Relaxed point defects in CH (P-3m1)

Each is one defect in a periodic cell, named by the atoms that it adds and removes. Nearby atoms may have rearranged, and its site needn't be the most stable one. Unless it was free, the lattice is the bulk crystal's, which may come from another functional.

B in place of one C atom (BC59H60, charge +1), loosely relaxed in HSE06:
120
Lattice="-1.2623 -2.1864 -9.2393 0 8.7456 -4.6197 7.5739 -4.3728 -4.6197" pbc="T T T"
H 6.292 -3.621 -15.199
H 5.039 -1.43 -15.197
H 3.789 0.741 -15.19
H 6.32 0.742 -15.192
H 2.536 2.913 -15.19
H 5.065 2.923 -15.183
H 1.281 5.083 -15.198
C 6.267 -3.604 -14.102
C 5.036 -1.429 -14.095
C 3.789 0.737 -14.087
C 6.315 0.738 -14.089
C 2.531 2.914 -14.086
C 5.058 2.919 -14.082
C 1.283 5.08 -14.097
C 5.045 -2.876 -13.634
C 3.784 -0.713 -13.632
C 6.313 -0.716 -13.634
C 2.533 1.462 -13.631
C 5.055 1.464 -13.629
C 1.274 3.638 -13.633
C 3.796 3.643 -13.631
C 0.035 5.809 -13.634
H 5.041 -2.878 -12.533
H 3.788 -0.714 -12.529
H 6.312 -0.723 -12.532
H 2.532 1.463 -12.529
H 5.054 1.457 -12.527
H 1.274 3.64 -12.531
H 3.789 3.644 -12.528
H 6.317 3.642 -12.518
H 0.03 5.806 -12.534
H 6.336 -5.086 -12.268
H 3.806 -3.646 -10.571
H 6.321 -3.644 -10.557
H 0.011 -1.48 -10.577
H 2.532 -1.456 -10.576
H 5.06 -1.461 -10.568
H 1.256 0.724 -10.578
H 3.794 0.727 -10.581
H 6.318 0.722 -10.577
H 0 2.918 -10.575
H 2.516 2.918 -10.585
H 5.036 2.903 -10.598
H 1.263 5.107 -10.573
H 3.763 5.099 -10.596
C 3.798 -3.647 -9.468
C 6.319 -3.64 -9.456
C 0.016 -1.511 -9.479
C 2.536 -1.464 -9.476
C 5.058 -1.459 -9.466
C 1.26 0.727 -9.478
C 3.789 0.73 -9.481
C 6.321 0.726 -9.476
C -0.005 2.926 -9.474
C 2.516 2.914 -9.485
C 5.023 2.904 -9.5
C 1.264 5.105 -9.472
C 3.76 5.085 -9.498
C 0.007 7.292 -9.459
C 6.319 -5.098 -9.002
C 2.54 -2.918 -9.016
C 5.056 -2.915 -9.006
C 1.291 -0.721 -9.004
C 3.801 -0.723 -9.012
C 6.32 -0.727 -9.009
C 0.02 1.472 -9.003
C 2.535 1.463 -9.019
C 5.066 1.459 -9.015
C 3.792 3.647 -9.02
C 1.272 3.651 -9.01
C 6.349 3.665 -9.022
C 0.005 5.835 -9.005
C 2.536 5.845 -9.008
B -1.067 -0.618 -8.833
H 2.532 -2.915 -7.914
H 5.048 -2.91 -7.903
H 1.293 -0.721 -7.904
H 3.794 -0.719 -7.91
H 6.318 -0.72 -7.906
H 0.019 1.476 -7.904
H 2.53 1.461 -7.918
H 5.061 1.474 -7.915
H 1.27 3.644 -7.909
H 3.793 3.647 -7.92
H 6.306 3.689 -7.927
H 0.008 5.828 -7.903
H 2.546 5.833 -7.908
H 6.305 -3.645 -6.027
H 2.518 -1.449 -5.952
H 5.049 -1.441 -5.965
H 1.271 5.094 -5.951
H 0.017 7.282 -5.967
H 0.003 -1.45 -5.94
H 1.263 0.734 -5.944
H 3.784 0.738 -5.95
H 0.006 2.912 -5.945
H 2.528 2.916 -5.946
C 6.143 -3.738 -4.954
C 2.523 -1.447 -4.85
C 5.044 -1.438 -4.865
C 0.016 7.277 -4.867
C 1.268 0.735 -4.841
C 3.785 0.736 -4.847
C 0.007 2.914 -4.843
C 2.53 2.92 -4.843
C 1.271 5.096 -4.849
C 5.081 -2.894 -4.402
C 1.265 -0.72 -4.384
C 3.789 -0.725 -4.391
C 0.006 1.459 -4.381
C 2.527 1.463 -4.386
C 1.266 3.644 -4.386
C 0.008 5.83 -4.395
H 5.083 -2.945 -3.307
H 1.272 -0.722 -3.281
H 3.795 -0.729 -3.29
H 0.012 1.466 -3.278
H 2.53 1.461 -3.283
H 1.266 3.647 -3.284
H 0.004 5.837 -3.293

B in place of one C atom (BC59H60, atomic moments summing to 0.7 μB), loosely relaxed in HSE06:
120
Lattice="-1.2623 -2.1864 -9.2393 0 8.7456 -4.6197 7.5739 -4.3728 -4.6197" pbc="T T T"
H 6.289 -3.611 -15.193
H 5.034 -1.436 -15.198
H 3.784 0.738 -15.193
H 6.313 0.739 -15.195
H 2.53 2.907 -15.192
H 5.065 2.923 -15.187
H 1.273 5.079 -15.196
C 6.278 -3.598 -14.092
C 5.034 -1.434 -14.096
C 3.786 0.735 -14.09
C 6.31 0.733 -14.093
C 2.529 2.906 -14.089
C 5.052 2.918 -14.087
C 1.275 5.078 -14.094
C 5.038 -2.881 -13.634
C 3.779 -0.716 -13.634
C 6.309 -0.722 -13.639
C 2.528 1.456 -13.631
C 5.05 1.462 -13.634
C 1.273 3.632 -13.633
C 3.789 3.641 -13.633
C 0.026 5.804 -13.631
B 6.39 -5.061 -13.51
H 5.034 -2.879 -12.533
H 3.783 -0.716 -12.532
H 6.308 -0.723 -12.537
H 2.528 1.458 -12.529
H 5.051 1.456 -12.531
H 1.273 3.633 -12.531
H 3.787 3.643 -12.53
H 6.313 3.642 -12.521
H 0.027 5.799 -12.529
H 6.311 -5.103 -12.297
H 3.801 -3.651 -10.574
H 6.316 -3.657 -10.566
H 0.022 -1.493 -10.57
H 2.53 -1.459 -10.573
H 5.055 -1.462 -10.571
H 1.248 0.716 -10.569
H 3.787 0.723 -10.574
H 6.313 0.722 -10.572
H 0.002 2.916 -10.576
H 2.519 2.913 -10.577
H 5.048 2.905 -10.58
H 1.259 5.105 -10.575
H 3.774 5.105 -10.58
C 3.796 -3.649 -9.471
C 6.315 -3.647 -9.465
C 0.028 -1.509 -9.468
C 2.535 -1.466 -9.472
C 5.054 -1.462 -9.469
C 1.252 0.721 -9.467
C 3.785 0.724 -9.472
C 6.313 0.723 -9.47
C -0.001 2.924 -9.475
C 2.519 2.912 -9.475
C 5.04 2.905 -9.479
C 1.258 5.104 -9.473
C 3.772 5.1 -9.48
C 0.001 7.291 -9.467
C 6.313 -5.103 -9.005
C 2.533 -2.926 -9.018
C 5.055 -2.918 -9.011
C 1.28 -0.738 -9.005
C 3.795 -0.732 -9.012
C 6.314 -0.733 -9.01
C 0 1.47 -9.007
C 2.523 1.454 -9.016
C 5.052 1.452 -9.013
C 1.265 3.649 -9.014
C 3.787 3.644 -9.019
C 6.323 3.64 -9.01
C -0.002 5.835 -9.013
C 2.521 5.834 -9.013
H 2.531 -2.925 -7.916
H 5.049 -2.917 -7.909
H 1.282 -0.738 -7.904
H 3.793 -0.732 -7.91
H 6.314 -0.731 -7.908
H 0.001 1.474 -7.907
H 2.523 1.456 -7.914
H 5.049 1.458 -7.911
H 1.263 3.647 -7.912
H 3.788 3.645 -7.917
H 6.308 3.649 -7.911
H -0.001 5.829 -7.91
H 2.525 5.833 -7.911
H 6.302 -3.652 -5.983
H 2.518 -1.455 -5.954
H 5.047 -1.45 -5.956
H 1.259 0.729 -5.95
H 3.781 0.735 -5.952
H 0.007 7.282 -5.952
H -0.01 -1.448 -5.948
H 0.001 2.911 -5.95
H 2.524 2.913 -5.949
H 1.266 5.093 -5.95
C 6.222 -3.694 -4.891
C 2.521 -1.455 -4.851
C 5.044 -1.447 -4.854
C 0.009 7.279 -4.851
C 1.261 0.729 -4.848
C 3.783 0.734 -4.849
C 0.001 2.912 -4.847
C 2.526 2.916 -4.846
C 1.268 5.094 -4.847
C 5.05 -2.906 -4.394
C 1.262 -0.727 -4.391
C 3.783 -0.724 -4.396
C 0.001 1.457 -4.389
C 2.521 1.459 -4.391
C 1.262 3.639 -4.39
C 0.002 5.824 -4.393
H 5.052 -2.921 -3.295
H 1.264 -0.725 -3.288
H 3.784 -0.728 -3.293
H 0.004 1.459 -3.286
H 2.521 1.455 -3.289
H 1.261 3.638 -3.288
H 0.001 5.824 -3.291

B in place of one C atom (BC59H60, charge -1), relaxed in HSE06:
120
Lattice="-1.2623 -2.1864 -9.2393 0 8.7456 -4.6197 7.5739 -4.3728 -4.6197" pbc="T T T"
H 6.31 -3.587 -15.202
H 5.036 -1.435 -15.196
H 3.786 0.741 -15.189
H 6.309 0.747 -15.191
H 2.534 2.912 -15.189
H 5.067 2.925 -15.186
H 1.275 5.08 -15.196
C 6.311 -3.594 -14.096
C 5.037 -1.439 -14.093
C 3.784 0.737 -14.088
C 6.309 0.738 -14.09
C 2.53 2.912 -14.087
C 5.054 2.918 -14.086
C 1.273 5.081 -14.094
B 6.31 -5.102 -13.589
C 5.048 -2.892 -13.643
C 3.783 -0.715 -13.633
C 6.309 -0.719 -13.641
C 2.526 1.46 -13.63
C 5.048 1.463 -13.63
C 1.27 3.634 -13.633
C 3.792 3.642 -13.63
C 0.021 5.818 -13.644
H 5.046 -2.894 -12.54
H 3.784 -0.717 -12.531
H 6.31 -0.724 -12.538
H 2.525 1.46 -12.528
H 5.049 1.459 -12.527
H 1.269 3.637 -12.531
H 3.789 3.645 -12.527
H 6.313 3.648 -12.518
H 0.017 5.818 -12.541
H 6.313 -5.099 -12.344
H 3.803 -3.652 -10.571
H 6.317 -3.659 -10.565
H 0.048 -1.486 -10.583
H 2.551 -1.462 -10.576
H 5.062 -1.464 -10.567
H 1.259 0.724 -10.577
H 3.788 0.717 -10.571
H 6.311 0.722 -10.569
H 0.009 2.936 -10.577
H 2.517 2.917 -10.573
H 5.039 2.894 -10.575
H 1.254 5.116 -10.57
H 3.762 5.107 -10.574
C 3.794 -3.648 -9.469
C 6.316 -3.645 -9.464
C 0.042 -1.483 -9.476
C 2.545 -1.46 -9.473
C 5.06 -1.462 -9.465
C 1.258 0.725 -9.474
C 3.786 0.719 -9.469
C 6.313 0.724 -9.467
C 0.008 2.933 -9.474
C 2.52 2.915 -9.471
C 5.04 2.897 -9.473
C 1.256 5.113 -9.468
C 3.766 5.106 -9.472
C -0.002 7.293 -9.465
C 6.313 -5.099 -9.001
C 2.532 -2.921 -9.021
C 5.055 -2.919 -9.008
C 1.281 -0.743 -9.024
C 3.799 -0.737 -9.012
C 6.318 -0.732 -9.009
C 5.043 1.447 -9.014
C -0.001 1.48 -9.024
C 2.52 1.454 -9.02
C 3.78 3.641 -9.021
C 6.292 3.631 -9.022
C 1.262 3.657 -9.016
C -0.005 5.837 -9.01
C 2.513 5.836 -9.012
H 2.528 -2.92 -7.918
H 5.054 -2.918 -7.906
H 1.281 -0.739 -7.921
H 3.796 -0.737 -7.91
H 6.32 -0.732 -7.907
H 5.043 1.449 -7.911
H 0.002 1.477 -7.921
H 2.518 1.453 -7.918
H 3.783 3.643 -7.918
H 6.296 3.628 -7.919
H 1.262 3.653 -7.913
H -0.006 5.834 -7.907
H 2.515 5.837 -7.91
H 6.262 -3.673 -5.96
H 5.049 -1.459 -5.955
H 3.785 0.735 -5.951
H 1.267 5.095 -5.95
H 0 7.288 -5.955
H 2.517 -1.453 -5.95
H -0.014 -1.444 -5.946
H 1.256 0.73 -5.948
H 0.003 2.909 -5.948
H 2.526 2.915 -5.948
C 6.268 -3.669 -4.854
C 5.049 -1.457 -4.851
C 0.001 7.289 -4.852
C 2.521 -1.452 -4.848
C 1.262 0.731 -4.846
C 3.786 0.734 -4.848
C 0.004 2.913 -4.846
C 2.526 2.915 -4.845
C 1.265 5.098 -4.848
C 5.029 -2.925 -4.402
C 1.261 -0.725 -4.389
C 3.787 -0.726 -4.397
C 0.002 1.457 -4.385
C 2.524 1.458 -4.39
C 1.265 3.642 -4.39
C 0.001 5.831 -4.397
H 5.029 -2.921 -3.299
H 1.263 -0.72 -3.287
H 3.789 -0.727 -3.295
H 0.004 1.46 -3.283
H 2.522 1.456 -3.289
H 1.262 3.641 -3.288
H 0.001 5.832 -3.295
